Relaxed surfaces of HfGaRu2 (Fm-3m)

Miller indices refer to the conventional cell with roughly a = 6.2 Å. A slab's termination, or an adsorbate's site, needn't be the most stable one. Unless it was free, the lattice is the bulk crystal's, which may come from another functional.

A (110) slab (7 Ga, 7 Hf and 14 Ru atoms), relaxed in r2SCAN:
28
Lattice="4.4088 0 0 0 6.2349 0 0 0 28.2263" pbc="T T F"
Ga 0 3.117 7.511
Hf 0 0 7.555
Ru 2.204 1.661 7.564
Ru 2.204 4.574 7.564
Ga 2.204 0 9.679
Ru 0 1.533 9.681
Hf 2.204 3.117 9.746
Ru 0 4.702 9.681
Hf 0 0 11.916
Ru 2.204 1.553 11.898
Ga 0 3.117 11.93
Ru 2.204 4.682 11.898
Ga 2.204 0 14.113
Ru 0 1.555 14.113
Hf 2.204 3.117 14.113
Ru 0 4.68 14.113
Hf 0 0 16.31
Ru 2.204 1.553 16.328
Ga 0 3.117 16.297
Ru 2.204 4.682 16.328
Ga 2.204 0 18.547
Ru 0 1.533 18.545
Hf 2.204 3.117 18.481
Ru 0 4.702 18.545
Hf 0 0 20.672
Ru 2.204 1.661 20.662
Ga 0 3.117 20.715
Ru 2.204 4.574 20.662

A (511) slab (18 Ga, 18 Hf and 36 Ru atoms), relaxed in r2SCAN:
72
Lattice="4.4088 0 0 0 22.9086 0 0 0 25.7992" pbc="T T F"
Ru 0 9.752 7.562
Ga 0 0.599 7.762
Ru 2.204 19.424 8.098
Hf 2.204 2.819 8.188
Hf 0 14.391 8.194
Ru 2.204 10.012 8.425
Ru 0 21.103 8.595
Ga 0 5.005 8.815
Ga 2.204 16.676 8.769
Ru 0 11.864 8.929
Ru 2.204 0.357 8.966
Hf 2.204 7.295 9.177
Hf 0 18.599 9.362
Ru 0 2.508 9.525
Ru 2.204 14.091 9.519
Ga 0 9.294 9.983
Ru 2.204 4.642 10.056
Ru 0 16.078 10.141
Ga 2.204 20.83 10.096
Hf 2.204 11.568 10.528
Ru 0 6.765 10.621
Hf 0 22.864 10.603
Ru 2.204 18.246 10.865
Ga 2.204 2.087 11.129
Ga 0 13.573 11.122
Ru 2.204 8.892 11.244
Ru 0 20.315 11.485
Hf 0 4.216 11.674
Hf 2.204 15.702 11.697
Ru 0 11.048 11.961
Ru 2.204 22.482 12.085
Ga 2.204 6.361 12.21
Ga 0 17.814 12.366
Ru 0 1.685 12.626
Ru 2.204 13.165 12.615
Hf 0 8.48 12.821
Hf 2.204 19.944 12.979
Ru 2.204 3.83 13.173
Ru 0 15.259 13.184
Ga 2.204 10.61 13.433
Ga 0 22.063 13.589
Ru 0 5.941 13.714
Ru 2.204 17.376 13.838
Hf 2.204 1.299 14.125
Hf 0 12.721 14.102
Ru 2.204 8.108 14.314
Ru 0 19.532 14.555
Ga 0 3.428 14.67
Ga 2.204 14.85 14.677
Ru 0 10.178 14.934
Hf 2.204 5.56 15.197
Ru 2.204 21.659 15.178
Hf 0 16.856 15.272
Ru 0 0.873 15.744
Ga 0 7.594 15.703
Ru 2.204 12.346 15.658
Ga 2.204 19.129 15.816
Ru 2.204 3.007 16.274
Ru 0 14.333 16.28
Hf 2.204 9.825 16.438
Hf 0 21.129 16.622
Ru 0 5.158 16.833
Ru 2.204 16.56 16.871
Ga 2.204 0.51 16.985
Ga 0 11.748 17.03
Ru 2.204 7.321 17.204
Ru 0 18.411 17.374
Hf 0 2.696 17.612
Hf 2.204 14.033 17.605
Ru 0 9 17.701
Ga 2.204 4.916 18.037
Ru 2.204 18.672 18.238

A (211) slab (9 Ga, 9 Hf and 18 Ru atoms), relaxed in r2SCAN:
36
Lattice="4.4088 0 0 0 10.7992 0 0 0 25.1816" pbc="T T F"
Ru 0 4.49 7.634
Hf 0 7.212 7.627
Ga 0 1.779 7.657
Ru 0 9.961 7.664
Ru 2.204 0.799 8.701
Ga 2.204 9.003 8.74
Hf 2.204 3.564 8.784
Ru 2.204 6.32 8.752
Ru 0 8.07 10.003
Ru 0 2.7 10.061
Ga 0 5.37 10.082
Hf 0 10.793 10.097
Ga 2.204 1.778 11.313
Ru 2.204 4.48 11.285
Hf 2.204 7.197 11.311
Ru 2.204 9.887 11.331
Ru 0 0.903 12.615
Hf 0 3.6 12.591
Ru 0 6.297 12.566
Ga 0 8.999 12.591
Hf 2.204 0.003 13.871
Ru 2.204 2.719 13.897
Ga 2.204 5.421 13.869
Ru 2.204 8.112 13.85
Ga 0 1.83 15.1
Ru 0 4.499 15.12
Hf 0 7.205 15.085
Ru 0 9.928 15.179
Ru 2.204 0.879 16.43
Hf 2.204 3.636 16.397
Ga 2.204 8.995 16.441
Ru 2.204 6.4 16.48
Ru 0 2.709 17.547
Ga 0 5.421 17.525
Ru 0 8.038 17.517
Hf 0 10.787 17.555

A (310) slab (11 Ga, 11 Hf and 22 Ru atoms), relaxed in r2SCAN:
44
Lattice="6.2349 0 0 0 9.8583 0 0 0 24.8583" pbc="T T F"
Hf 3.117 0.781 7.654
Ga 0 0.851 7.66
Ru 1.522 6.067 7.719
Ru 4.713 6.067 7.719
Hf 0 4.037 8.437
Ga 3.117 4.054 8.473
Ru 1.455 8.806 8.496
Ru 4.78 8.806 8.496
Ru 1.576 1.982 9.345
Ru 4.659 1.982 9.345
Ga 0 6.879 9.602
Hf 3.117 6.914 9.558
Ru 1.541 4.897 10.43
Ru 4.694 4.897 10.43
Hf 0 0.014 10.484
Ga 3.117 9.838 10.463
Ga 0 2.943 11.427
Hf 3.117 2.944 11.402
Ru 1.565 7.903 11.487
Ru 4.67 7.903 11.487
Ru 1.56 0.986 12.429
Ru 4.675 0.986 12.429
Hf 0 5.915 12.429
Ga 3.117 5.915 12.429
Ru 1.565 3.927 13.371
Ru 4.67 3.927 13.371
Ga 0 8.887 13.431
Hf 3.117 8.886 13.456
Hf 0 1.958 14.374
Ga 3.117 1.992 14.395
Ru 1.541 6.933 14.428
Ru 4.694 6.933 14.428
Hf 3.117 4.916 15.3
Ga 0 4.951 15.256
Ru 1.576 9.848 15.513
Ru 4.659 9.848 15.513
Ru 1.455 3.024 16.362
Ru 4.78 3.024 16.362
Hf 0 7.792 16.421
Ga 3.117 7.776 16.386
Ru 1.522 5.763 17.139
Ru 4.713 5.763 17.139
Ga 0 1.121 17.198
Hf 3.117 1.191 17.204

A (531) slab (20 Ga, 20 Hf and 40 Ru atoms), relaxed in r2SCAN:
80
Lattice="7.6362 0 0 2.5454 15.0588 0 0 0 25.539" pbc="T T F"
Hf 0.106 0.109 7.689
Ru 2.562 1.001 7.908
Ga 5.089 1.764 8.101
Ru 3.331 8.362 8.112
Ga 6.41 9.289 8.177
Ru 7.574 2.583 8.381
Ru 8.976 9.955 8.482
Hf 2.559 3.54 8.638
Hf 3.859 11.021 8.59
Ru 5.197 4.229 8.852
Ru 6.414 11.726 8.867
Ga 7.681 5.186 9.088
Ga 8.915 12.602 9.071
Ru 2.503 6.21 9.329
Ru 3.788 13.568 9.338
Hf 5.153 6.865 9.579
Hf 6.367 14.397 9.553
Ru 6.367 0.172 9.804
Ru 7.701 7.719 9.761
Ga 1.293 1.104 10.179
Ru 3.812 1.956 10.389
Ga 2.515 8.645 10.375
Ru 5.045 9.469 10.382
Hf 6.375 2.8 10.682
Hf 7.623 10.326 10.708
Ru 1.293 3.675 10.916
Ru 2.574 11.211 10.907
Ga 3.826 4.553 11.158
Ga 5.11 12.057 11.205
Ru 6.364 5.391 11.435
Ru 7.636 12.92 11.431
Hf 1.268 6.228 11.727
Hf 2.54 13.761 11.729
Ru 5.111 14.628 11.942
Ru 3.853 7.082 11.955
Ga 5.084 0.422 12.249
Ga 6.379 7.948 12.209
Ru 7.631 1.294 12.504
Ru 8.895 8.817 12.555
Hf 2.54 2.148 12.751
Hf 3.824 9.684 12.788
Ru 5.104 3.015 12.984
Ru 6.369 10.538 13.035
Ga 7.62 3.884 13.33
Ga 8.915 11.41 13.29
Ru 2.51 4.75 13.584
Ru 3.798 12.263 13.597
Hf 5.095 5.604 13.812
Hf 6.369 13.13 13.81
Ru 7.635 6.441 14.104
Ru 8.909 13.971 14.108
Ga 3.799 14.834 14.334
Ga 2.538 7.279 14.381
Ru 3.789 0.621 14.632
Ru 5.07 8.157 14.623
Hf 6.377 1.505 14.831
Hf 7.625 9.032 14.857
Ru 1.318 2.363 15.157
Ga 3.848 3.187 15.164
Ru 2.551 9.876 15.15
Ga 5.071 10.728 15.36
Ru 7.633 11.66 15.735
Ru 6.298 4.113 15.778
Hf 1.21 4.967 15.96
Hf 2.542 12.494 15.986
Ru 3.86 5.622 16.21
Ru 5.121 13.323 16.201
Ga 6.319 6.646 16.451
Ga 7.631 14.288 16.468
Ru 7.585 0.106 16.672
Ru 8.803 7.603 16.687
Hf 2.504 0.811 16.949
Hf 3.805 8.292 16.901
Ru 5.024 1.877 17.057
Ru 6.426 9.249 17.158
Ga 7.589 2.543 17.362
Ru 3.032 3.47 17.427
Ga 8.911 10.068 17.438
Ru 3.802 10.831 17.631
Hf 6.258 11.723 17.85

A (531) slab (20 Ga, 20 Hf and 40 Ru atoms), relaxed in r2SCAN:
80
Lattice="7.6362 0 0 2.5454 15.0588 0 0 0 25.539" pbc="T T F"
Ga 2.667 9.962 7.707
Ru 3.712 3.339 8.019
Ru 5.044 10.831 7.971
Hf 7.674 11.713 8.139
Hf 6.303 4.185 8.168
Ru 1.401 4.86 8.418
Ru 2.638 12.421 8.373
Ga 3.822 5.856 8.57
Ga 5.108 13.365 8.583
Ru 6.277 6.68 8.866
Ru 7.575 14.211 8.866
Hf 0.027 0.004 9.1
Hf 1.272 7.449 9.06
Ru 3.9 8.366 9.235
Ru 2.653 0.828 9.311
Ga 5.107 1.734 9.59
Ga 6.362 9.266 9.602
Ru 7.591 2.602 9.826
Ru 8.868 10.107 9.816
Hf 2.526 3.408 10.243
Hf 3.837 10.976 10.216
Ru 5.1 4.302 10.409
Ru 6.411 11.834 10.408
Ga 7.636 5.182 10.665
Ga 8.931 12.71 10.655
Ru 2.529 6.04 10.912
Ru 3.804 13.584 10.923
Hf 5.089 6.889 11.206
Hf 6.364 14.42 11.194
Ru 6.388 0.221 11.402
Ru 7.658 7.749 11.387
Ga 1.278 1.076 11.69
Ga 2.555 8.604 11.681
Ru 3.829 1.925 12.004
Ru 5.105 9.458 11.999
Hf 6.367 2.781 12.236
Hf 7.641 10.309 12.251
Ru 1.253 3.656 12.539
Ru 2.542 11.188 12.529
Ga 3.813 4.519 12.786
Ga 5.096 12.046 12.753
Ru 6.367 5.377 13.01
Ru 7.656 12.908 13
Hf 1.267 6.256 13.288
Hf 2.542 13.783 13.303
Ru 3.804 7.107 13.54
Ru 5.08 14.64 13.535
Ga 5.086 0.43 13.849
Ga 6.354 7.961 13.858
Ru 7.612 1.284 14.137
Ru 8.887 8.816 14.152
Hf 2.545 2.144 14.345
Hf 3.82 9.676 14.333
Ru 5.105 2.981 14.616
Ru 6.379 10.525 14.627
Ga 7.614 3.855 14.884
Ga 8.909 11.383 14.874
Ru 2.498 4.73 15.131
Ru 3.809 12.262 15.13
Hf 5.072 5.589 15.323
Hf 6.383 13.156 15.296
Ru 7.678 6.458 15.723
Ru 8.954 13.962 15.713
Ga 2.547 7.299 15.937
Ga 3.802 14.83 15.949
Ru 3.711 0.677 16.228
Ru 5.009 8.199 16.304
Hf 6.337 1.502 16.439
Hf 7.637 9.116 16.479
Ru 1.334 2.353 16.673
Ru 2.632 9.885 16.673
Ga 3.801 3.2 16.956
Ga 5.087 10.708 16.969
Ru 7.508 11.705 17.121
Ru 6.271 4.144 17.166
Hf 1.235 4.852 17.4
Hf 2.606 12.379 17.371
Ru 5.196 13.226 17.52
Ru 3.865 5.734 17.568
Ga 6.242 6.602 17.832

A (210) slab (16 Ga, 16 Hf and 32 Ru atoms), relaxed in r2SCAN:
64
Lattice="6.2349 0 0 0 13.9418 0 0 0 26.1534" pbc="T T F"
Ru 1.452 2.13 7.76
Ru 4.783 2.13 7.76
Ga 3.117 0.137 8.19
Hf 3.117 6.73 8.307
Ga 0 6.798 8.32
Hf 0 13.913 8.293
Ru 1.462 4.803 8.875
Ru 4.773 4.803 8.875
Ru 1.721 11.909 8.97
Ru 4.514 11.909 8.97
Hf 0 9.87 9.53
Hf 3.117 2.759 9.644
Ga 3.117 9.748 9.598
Ga 0 2.735 9.737
Ru 1.57 7.684 10.162
Ru 4.665 7.684 10.162
Ru 1.544 0.66 10.324
Ru 4.691 0.66 10.324
Ga 3.117 5.548 10.956
Hf 0 5.572 10.987
Ga 0 12.517 10.998
Hf 3.117 12.55 11.081
Ru 1.528 10.431 11.641
Ru 4.707 10.431 11.641
Ru 1.57 3.482 11.698
Ru 4.665 3.482 11.698
Hf 0 1.373 12.398
Ga 3.117 1.384 12.421
Ga 0 8.373 12.353
Hf 3.117 8.386 12.357
Ru 1.567 6.292 13.032
Ru 4.668 6.292 13.032
Ru 1.55 13.227 13.121
Ru 4.685 13.227 13.121
Ga 0 4.193 13.733
Hf 3.117 4.203 13.755
Hf 0 11.133 13.796
Ga 3.117 11.146 13.8
Ru 1.548 2.095 14.456
Ru 4.687 2.095 14.456
Ru 1.589 9.087 14.513
Ru 4.646 9.087 14.513
Hf 0 6.968 15.073
Ga 0 0.029 15.198
Hf 3.117 0.004 15.166
Ga 3.117 7.002 15.156
Ru 1.573 4.917 15.829
Ru 4.662 4.917 15.829
Ru 1.547 11.834 15.992
Ru 4.688 11.834 15.992
Ga 3.117 2.842 16.417
Hf 0 2.817 16.51
Hf 3.117 9.649 16.623
Ga 0 9.77 16.555
Ru 1.396 7.609 17.184
Ru 4.839 7.609 17.184
Ru 1.656 0.773 17.278
Ru 4.579 0.773 17.278
Ga 3.117 12.72 17.833
Hf 0 12.789 17.847
Hf 3.117 5.606 17.86
Ga 0 5.44 17.964
Ru 1.665 3.447 18.394
Ru 4.57 3.447 18.394

A (531) slab (10 Ga, 10 Hf and 20 Ru atoms), relaxed in r2SCAN with the first 16 atoms held:
40
Lattice="7.6362 0 0 -1.2727 7.5294 0 0 0 25.2755" pbc="T T F"
Ga 1.273 6.669 10.662
Ru 1.273 1.506 10.925
Hf 0 3.872 11.189
Ru 6.364 6.239 11.452
Ga 6.364 1.076 11.716
Ru 5.091 3.442 11.979
Hf 3.818 5.808 12.243
Ru 3.818 0.645 12.506
Ga 2.545 3.012 12.769
Ru 1.273 5.378 13.033
Hf 1.273 0.215 13.296
Ru 0 2.582 13.56
Ga 6.364 4.948 13.823
Ru 5.091 7.314 14.087
Hf 5.091 2.151 14.35
Ru 3.818 4.518 14.614
Ga 5.032 0.965 7.699
Ru 3.763 3.168 7.965
Hf 2.467 5.596 8.132
Ru 2.619 0.515 8.36
Ga 1.266 2.796 8.572
Ru 0.015 5.076 8.87
Hf 0.061 0 9.115
Ru 6.394 2.441 9.235
Ga 5.097 4.726 9.605
Ru 3.838 7.053 9.819
Hf 3.825 1.95 10.205
Ru 2.544 4.338 10.403
Ga 2.566 6.881 14.865
Ru 2.55 1.707 15.141
Hf 1.232 4.104 15.334
Ru 0.001 6.506 15.705
Ga 0.019 1.28 15.947
Ru 6.348 3.55 16.222
Hf 5.065 5.995 16.419
Ru 5.095 0.91 16.676
Ga 3.881 3.212 16.963
Ru 2.541 5.45 17.116
Hf 2.633 0.475 17.362
Ru 1.381 2.904 17.542
